Relaxed structures from a DFT study of interstitial N in Si (Fd-3m)

They can include metastable forms, forms that only their symmetry keeps from distorting, and reference structures, such as a clean host or a free molecule. Many lattices were held, and may come from another functional. Learned potentials proposed many of the starting structures, and made any amorphous part.

A supercell with the defect (1 N and 216 Si atoms, charge -1), relaxed in r2SCAN:
217
Lattice="16.3327 0 0 0 0 16.3327 0 -16.3327 0" pbc="T T T"
Si 0.844 -15.859 0.421
Si 6.126 -15.656 0.676
Si 11.585 -15.639 0.692
Si 3.402 -12.95 0.672
Si 8.847 -12.928 0.682
Si 0.676 -10.211 0.687
Si 6.125 -10.208 0.678
Si 11.492 -10.134 0.68
Si 3.403 -7.488 0.68
Si 8.822 -7.456 0.679
Si 14.289 -7.484 0.681
Si 0.685 -4.764 0.674
Si 6.129 -4.767 0.674
Si 11.579 -4.753 0.675
Si 3.431 -2.073 0.657
Si 8.855 -2.038 0.679
Si 14.337 -2.016 0.667
Si 14.153 -12.779 0.756
N 15.863 -15.02 0.939
Si 4.766 -14.295 2.039
Si 10.209 -14.284 2.046
Si 2.025 -11.592 2.038
Si 7.484 -11.566 2.042
Si 4.761 -8.851 2.041
Si 15.647 -8.846 2.045
Si 2.042 -6.125 2.039
Si 7.475 -6.109 2.042
Si 12.931 -6.118 2.041
Si 4.776 -3.415 2.027
Si 10.22 -3.392 2.042
Si 15.66 -3.398 2.035
Si 2.09 -0.716 2.012
Si 7.489 -0.679 2.04
Si 12.974 -0.642 2.046
Si 12.807 -11.445 2.071
Si 10.16 -8.797 2.051
Si 15.383 -14.092 2.21
Si 3.396 -15.656 3.391
Si 8.848 -15.649 3.403
Si 0.651 -12.899 3.443
Si 6.124 -12.932 3.402
Si 11.535 -12.903 3.424
Si 3.393 -10.224 3.389
Si 8.828 -10.192 3.409
Si 14.266 -10.179 3.418
Si 0.678 -7.486 3.402
Si 6.117 -7.48 3.4
Si 11.559 -7.469 3.406
Si 3.396 -4.755 3.397
Si 8.848 -4.754 3.398
Si 14.296 -4.758 3.4
Si 0.678 -2.017 3.385
Si 6.12 -2.04 3.397
Si 11.595 -2.021 3.385
Si 14.201 -15.601 3.526
Si 2.029 -14.29 4.753
Si 7.485 -14.289 4.766
Si 12.847 -14.258 4.845
Si 4.759 -11.571 4.761
Si 10.179 -11.552 4.781
Si 15.629 -11.541 4.788
Si 2.036 -8.856 4.756
Si 7.471 -8.836 4.768
Si 12.919 -8.821 4.779
Si 4.755 -6.12 4.758
Si 10.203 -6.112 4.766
Si 15.651 -6.122 4.764
Si 2.029 -3.386 4.754
Si 7.483 -3.398 4.759
Si 12.933 -3.394 4.759
Si 4.76 -0.674 4.759
Si 10.214 -0.678 4.758
Si 15.644 -0.658 4.762
Si 6.124 -15.653 6.124
Si 0.679 -15.648 6.127
Si 3.396 -12.938 6.118
Si 8.83 -12.924 6.141
Si 14.273 -12.914 6.149
Si 0.666 -10.197 6.134
Si 6.116 -10.207 6.125
Si 11.562 -10.2 6.133
Si 3.397 -7.491 6.115
Si 8.844 -7.482 6.125
Si 14.287 -7.472 6.135
Si 0.681 -4.76 6.121
Si 6.124 -4.765 6.118
Si 11.57 -4.755 6.123
Si 3.4 -2.039 6.12
Si 8.849 -2.04 6.117
Si 14.296 -2.036 6.122
Si 11.521 -15.645 6.168
Si 4.763 -14.29 7.484
Si 10.181 -14.283 7.516
Si 15.648 -14.287 7.487
Si 2.036 -11.571 7.48
Si 7.472 -11.563 7.495
Si 12.92 -11.555 7.506
Si 4.757 -8.846 7.484
Si 10.203 -8.841 7.491
Si 15.646 -8.845 7.488
Si 2.039 -6.13 7.477
Si 7.484 -6.122 7.485
Si 12.926 -6.114 7.491
Si 4.765 -3.404 7.477
Si 10.208 -3.398 7.483
Si 15.65 -3.402 7.485
Si 2.042 -0.678 7.485
Si 7.492 -0.678 7.48
Si 12.928 -0.676 7.485
Si 3.405 -15.654 8.846
Si 14.291 -15.652 8.849
Si 0.679 -12.931 8.849
Si 3.398 -10.212 8.843
Si 0.681 -7.501 8.835
Si 6.124 -7.488 8.844
Si 3.408 -4.774 8.832
Si 8.849 -4.763 8.845
Si 0.682 -2.044 8.844
Si 6.135 -2.048 8.833
Si 11.57 -2.04 8.845
Si 8.841 -15.655 8.858
Si 6.119 -12.932 8.852
Si 11.565 -12.928 8.86
Si 8.845 -10.207 8.851
Si 14.289 -10.203 8.86
Si 11.569 -7.484 8.85
Si 14.292 -4.762 8.85
Si 2.042 -14.294 10.208
Si 7.494 -14.289 10.204
Si 12.933 -14.29 10.216
Si 4.756 -11.571 10.209
Si 10.207 -11.566 10.217
Si 15.652 -11.572 10.215
Si 2.038 -8.856 10.207
Si 7.484 -8.847 10.209
Si 12.928 -8.845 10.217
Si 15.651 -6.155 10.182
Si 4.765 -6.128 10.205
Si 10.209 -6.122 10.209
Si 2.048 -3.417 10.189
Si 7.491 -3.403 10.206
Si 12.93 -3.398 10.208
Si 4.781 -0.686 10.19
Si 10.215 -0.678 10.212
Si 15.654 -0.683 10.207
Si 6.152 -15.66 11.545
Si 0.69 -4.814 11.52
Si 3.421 -2.058 11.54
Si 0.685 -15.659 11.57
Si 11.579 -15.656 11.581
Si 3.398 -12.932 11.575
Si 8.851 -12.932 11.576
Si 14.3 -12.939 11.585
Si 0.681 -10.217 11.58
Si 6.122 -10.213 11.568
Si 11.573 -10.213 11.58
Si 3.406 -7.499 11.562
Si 8.849 -7.488 11.569
Si 14.292 -7.489 11.574
Si 6.13 -4.769 11.564
Si 11.572 -4.762 11.57
Si 8.856 -2.044 11.568
Si 14.291 -2.041 11.57
Si 4.803 -14.299 12.886
Si 10.22 -14.287 12.94
Si 15.663 -14.304 12.944
Si 7.485 -11.57 12.93
Si 12.934 -11.578 12.944
Si 4.763 -8.855 12.93
Si 15.647 -8.856 12.939
Si 10.209 -8.848 12.932
Si 2.046 -6.141 12.919
Si 7.49 -6.126 12.929
Si 12.93 -6.123 12.932
Si 15.652 -3.478 12.851
Si 4.773 -3.411 12.922
Si 10.22 -3.396 12.935
Si 2.063 -0.707 12.895
Si 7.501 -0.681 12.926
Si 2.025 -11.587 12.954
Si 12.955 -0.661 12.952
Si 3.475 -15.682 14.216
Si 0.712 -2.168 14.164
Si 8.855 -15.653 14.295
Si 14.339 -15.665 14.334
Si 0.684 -12.965 14.331
Si 6.124 -12.935 14.289
Si 11.591 -12.95 14.316
Si 3.399 -10.215 14.294
Si 8.847 -10.213 14.291
Si 14.3 -10.226 14.311
Si 0.681 -7.491 14.291
Si 6.131 -7.497 14.286
Si 11.571 -7.486 14.291
Si 3.419 -4.79 14.279
Si 8.856 -4.765 14.288
Si 14.293 -4.764 14.288
Si 6.145 -2.054 14.281
Si 11.585 -2.032 14.296
Si 15.732 -0.832 15.509
Si 2.153 -14.338 15.573
Si 4.776 -6.139 15.647
Si 15.653 -6.126 15.65
Si 2.059 -3.432 15.626
Si 7.5 -3.407 15.65
Si 4.787 -0.696 15.634
Si 7.489 -14.291 15.651
Si 12.975 -14.279 15.698
Si 4.762 -11.573 15.656
Si 10.209 -11.569 15.652
Si 15.641 -11.591 15.695
Si 2.04 -8.851 15.656
Si 7.49 -8.848 15.652
Si 12.927 -8.846 15.654
Si 10.214 -6.12 15.653
Si 12.952 -3.383 15.662
Si 10.225 -0.671 15.661
